Relaxed crystal structures

Ba2LaSbO6 (Fm-3m), relaxed in HSE06:
{"group": "Fm-3m", "cell": {"a": 8.647}, "sites": [["Ba", "8c", 0.25, 0.25, 0.25], ["La", "4a", 0, 0, 0], ["Sb", "4b", 0.5, 0.5, 0.5], ["O", "24e", 0.2705, 0, 0]]}

Ba2AcSbO6 (R-3), relaxed in HSE06:
{"group": "R-3", "cell": {"a": 6.222, "c": 14.892}, "sites": [["Ba", "6c", 0, 0, 0.2547], ["Ac", "3a", 0, 0, 0], ["Sb", "3b", 0, 0, 0.5], ["O", "18f", 0.2505, 0.8777, 0.0893]]}

Ra2AcSbO6 (R-3), relaxed in HSE06:
{"group": "R-3", "cell": {"a": 6.258, "c": 15.185}, "sites": [["Ra", "6c", 0, 0, 0.2514], ["Ac", "3a", 0, 0, 0], ["Sb", "3b", 0, 0, 0.5], ["O", "18f", 0.223, 0.8545, 0.0907]]}

Ra2AcSbO6 (C2/m), relaxed in HSE06:
{"group": "C2/m", "cell": {"a": 10.78, "b": 6.223, "c": 6.266, "beta": 125.24}, "sites": [["Ra", "4i", 0.2485, 0, 0.7459], ["Ac", "2a", 0, 0, 0], ["Sb", "2d", 0, 0.5, 0.5], ["O", "4i", 0.2755, 0, 0.2291], ["O", "8j", 0.0246, 0.2732, 0.301]]}

Ra2AcSbO6 (P21), relaxed in HSE06:
{"group": "P2_1", "cell": {"a": 6.084, "b": 6.404, "c": 8.997, "beta": 89.55}, "sites": [["Ra", "2a", 0.7637, 0, 0.738], ["Ra", "2a", 0.2648, 0.9634, 0.4938], ["Ac", "2a", 0.241, 0.0515, 0.0036], ["Sb", "2a", 0.7402, -0.0058, 0.2312], ["O", "2a", 0.9901, 0.331, 0.8224], ["O", "2a", 0.5415, 0.6464, 0.7398], ["O", "2a", 0.0982, 0.751, 0.84], ["O", "2a", 0.4013, 0.2225, 0.7109], ["O", "2a", 0.6333, 0.9353, 0.021], ["O", "2a", 0.8298, 0.0461, 0.4406]]}

Ra2AcSbO6 (P63mc), relaxed in HSE06:
{"group": "P6_3mc", "cell": {"a": 6.208, "c": 11.439}, "sites": [["Ra", "2a", 0, 0, 0.01], ["Ra", "2b", "2/3", "1/3", 0.1738], ["Ac", "2b", "1/3", "2/3", 0.3376], ["Sb", "2b", "1/3", "2/3", 0.057], ["O", "6c", 0.4876, 0.5124, -0.0371], ["O", "6c", 0.1849, 0.8151, 0.1656]]}
